Relaxed structures: C2/m As2Te3(100) on P4/nmm SmSF(001)

2 cells of As2Te3(100) on 5 of SmSF(001), with [010] along [100]; the film is strained by −3.6% and −3.9% in the plane and +3.4% along its normal. The learned potential PET-MAD placed the film on the substrate, for up to three pairs of terminations. DFT then relaxed up to 6 Å on each side of the interface, with the rest of the substrate held and the rest of the film rigid, and the same atoms of each slab alone.

The interface (32 As, 30 F, 30 S, 30 Sm and 48 Te atoms), relaxed in r2SCAN+rVV10:
170
Lattice="3.8662 0 0 0 19.3312 0 0 0 64" pbc="T T F"
S 1.939 0.001 6.888
S 1.939 3.867 6.888
S 1.939 7.734 6.888
S 1.939 11.6 6.888
S 1.939 15.466 6.888
Sm 0.008 1.929 7.818
Sm 0.008 5.796 7.818
Sm 0.008 9.662 7.818
Sm 0.008 13.528 7.818
Sm 0.008 17.394 7.818
F 0.007 0 9.323
F 1.937 1.933 9.323
F 0.007 3.866 9.323
F 1.937 5.8 9.323
F 0.007 7.732 9.323
F 1.937 9.666 9.323
F 0.007 11.598 9.323
F 1.937 13.532 9.323
F 0.007 15.465 9.323
F 1.937 17.398 9.323
Sm 1.931 0 10.846
Sm 1.931 3.866 10.846
Sm 1.931 7.733 10.846
Sm 1.931 11.599 10.846
Sm 1.931 15.465 10.846
S 0 1.933 11.65
S 0 5.799 11.65
S 0 9.666 11.65
S 0 13.532 11.65
S 0 17.398 11.65
S 1.933 0 13.669
S 1.933 3.866 13.669
S 1.933 7.732 13.669
S 1.933 11.599 13.669
S 1.933 15.465 13.669
Sm 0 1.933 14.527
Sm 0 5.799 14.527
Sm 0 9.666 14.527
Sm 0 13.532 14.527
Sm 0 17.398 14.527
F 0 0 16.087
F 1.933 1.933 16.087
F 0 3.866 16.087
F 1.933 5.799 16.087
F 0 7.732 16.087
F 1.933 9.666 16.087
F 0 11.599 16.087
F 1.933 13.532 16.087
F 0 15.465 16.087
F 1.933 17.398 16.087
Sm 1.933 0 17.646
Sm 1.933 3.866 17.646
Sm 1.933 7.732 17.646
Sm 1.933 11.599 17.646
Sm 1.933 15.465 17.646
S 0 1.933 18.504
S 0 5.799 18.504
S 0 9.666 18.504
S 0 13.532 18.504
S 0 17.398 18.504
S 1.933 0 20.523
S 1.933 3.866 20.523
S 1.933 7.732 20.523
S 1.933 11.599 20.523
S 1.933 15.465 20.523
Sm 0 5.797 21.338
Sm 0 1.931 21.371
Sm 0 9.671 21.384
Sm 0 13.527 21.385
Sm 0 17.397 21.383
F 0 0.002 22.942
F 1.933 1.938 22.908
F 0 3.888 22.886
F 1.933 5.792 22.899
F 0.001 7.695 22.885
F 1.933 9.661 22.905
F 0 15.462 22.939
F 1.934 17.393 22.939
F 0.001 11.613 22.958
F 1.933 13.54 22.95
Sm 1.933 3.891 24.42
Sm 1.933 7.687 24.41
Sm 1.934 0.019 24.486
Sm 1.932 11.605 24.523
Sm 1.934 15.459 24.48
S 0.001 9.563 25.315
S 0 2.015 25.352
S 0.001 5.788 25.416
S 0.001 17.394 25.431
S 0.001 13.549 25.471
Te 1.936 10.671 27.735
Te 1.936 0.13 27.817
As 0.003 1.764 28.717
As 0.003 12.033 28.994
Te 0.004 7.021 29.193
Te 0.004 16.568 29.302
As 1.937 8.781 30.287
As 1.936 18.261 30.457
Te 1.937 4.099 30.717
Te 1.937 13.838 30.856
Te 0.004 0.905 31.194
Te 0.004 10.679 31.268
As 0.005 5.95 31.665
As 0.004 15.604 31.886
Te 1.937 7.742 32.736
Te 1.937 17.328 32.996
As 1.938 2.949 33.097
As 1.938 12.561 33.161
Te 0.004 4.365 34.335
Te 0.004 14.031 34.335
Te 0.005 0.224 35.383
Te 0.005 9.889 35.383
As 1.938 1.624 36.627
As 1.938 11.29 36.627
Te 1.937 6.554 36.828
Te 1.937 16.22 36.828
As 0.006 8.244 37.914
As 0.006 17.909 37.914
Te 0.003 3.591 38.281
Te 0.003 13.257 38.281
Te 1.939 0.412 38.987
Te 1.939 10.078 38.987
As 1.939 5.433 39.346
As 1.939 15.099 39.346
Te 0.006 7.125 40.434
Te 0.006 16.791 40.434
As 0.005 2.392 40.638
As 0.005 12.057 40.638
Te 1.938 3.794 41.884
Te 1.938 13.46 41.884
Te 1.938 9.318 42.931
Te 1.938 18.984 42.931
As 0.005 1.053 44.176
As 0.005 10.719 44.176
Te 0.004 5.984 44.376
Te 0.004 15.649 44.376
As 1.94 7.673 45.462
As 1.94 17.338 45.462
Te 1.936 3.02 45.83
Te 1.936 12.686 45.83
Te 0.006 9.507 46.536
Te 0.006 19.173 46.536
As 0.005 4.863 46.894
As 0.005 14.528 46.894
Te 1.939 6.554 47.983
Te 1.939 16.22 47.983
As 1.938 1.821 48.186
As 1.938 11.487 48.186
Te 0.004 3.224 49.433
Te 0.004 12.889 49.433
Te 0.005 8.748 50.48
Te 0.005 18.413 50.48
As 1.938 0.482 51.724
As 1.938 10.148 51.724
Te 1.935 5.389 51.978
Te 1.935 15.055 51.978
As 0.005 7.119 53.053
As 0.005 16.784 53.053
Te 0.002 2.498 53.528
Te 0.002 12.164 53.528
Te 1.94 8.961 54.072
Te 1.94 18.627 54.072
As 1.933 4.37 54.52
As 1.933 14.035 54.52
Te 0.002 6.109 55.597
Te 0.002 15.775 55.597
As 0.005 1.354 55.9
As 0.005 11.02 55.9
Te 1.933 2.802 57.097
Te 1.933 12.468 57.097

The strained slab of C2/m As2Te3(100) alone (32 As and 48 Te atoms), relaxed in r2SCAN+rVV10:
80
Lattice="3.8662 0 0 0 19.3312 0 0 0 43.2" pbc="T T F"
Te 1.939 0.571 6.973
Te 1.939 10.238 6.973
As 0.006 2.016 8.151
As 0.006 11.683 8.152
Te 0.008 6.943 8.443
Te 0.006 16.607 8.442
As 1.94 8.675 9.511
As 1.939 18.339 9.511
Te 1.941 4.055 9.969
Te 1.94 13.722 9.97
Te 0.007 0.864 10.522
Te 0.007 10.531 10.522
As 0.007 5.904 10.97
As 0.007 15.572 10.97
Te 1.941 7.641 12.039
Te 1.94 17.307 12.041
As 1.94 2.896 12.33
As 1.94 12.561 12.331
Te 0.007 4.358 13.521
Te 0.007 14.024 13.521
Te 0.007 0.216 14.568
Te 0.007 9.882 14.568
As 1.941 1.617 15.812
As 1.941 11.283 15.812
Te 1.94 6.547 16.013
Te 1.94 16.213 16.013
As 0.009 8.236 17.099
As 0.009 17.902 17.099
Te 0.005 3.584 17.466
Te 0.005 13.249 17.466
Te 1.942 0.405 18.173
Te 1.942 10.071 18.173
As 1.941 5.426 18.531
As 1.941 15.092 18.531
Te 0.009 7.118 19.619
Te 0.009 16.784 19.619
As 0.008 2.385 19.823
As 0.008 12.05 19.823
Te 1.94 3.787 21.069
Te 1.94 13.453 21.069
Te 1.94 9.311 22.117
Te 1.94 18.977 22.117
As 0.007 1.046 23.361
As 0.007 10.712 23.361
Te 0.007 5.976 23.562
Te 0.007 15.642 23.562
As 1.942 7.666 24.648
As 1.942 17.331 24.648
Te 1.938 3.013 25.015
Te 1.938 12.678 25.015
Te 0.009 9.5 25.721
Te 0.009 19.166 25.721
As 0.008 4.855 26.08
As 0.008 14.521 26.08
Te 1.942 6.547 27.168
Te 1.942 16.213 27.168
As 1.941 1.814 27.372
As 1.941 11.479 27.372
Te 0.007 3.216 28.618
Te 0.007 12.882 28.618
Te 0.007 8.74 29.665
Te 0.007 18.406 29.665
As 1.941 0.475 30.91
As 1.941 10.141 30.91
Te 1.938 5.382 31.163
Te 1.938 15.047 31.163
As 0.008 7.111 32.239
As 0.008 16.777 32.239
Te 0.004 2.491 32.714
Te 0.004 12.157 32.714
Te 1.942 8.954 33.258
Te 1.942 18.62 33.258
As 1.936 4.363 33.706
As 1.936 14.028 33.706
Te 0.005 6.102 34.782
Te 0.005 15.767 34.782
As 0.008 1.347 35.085
As 0.008 11.012 35.085
Te 1.936 2.795 36.282
Te 1.936 12.461 36.282
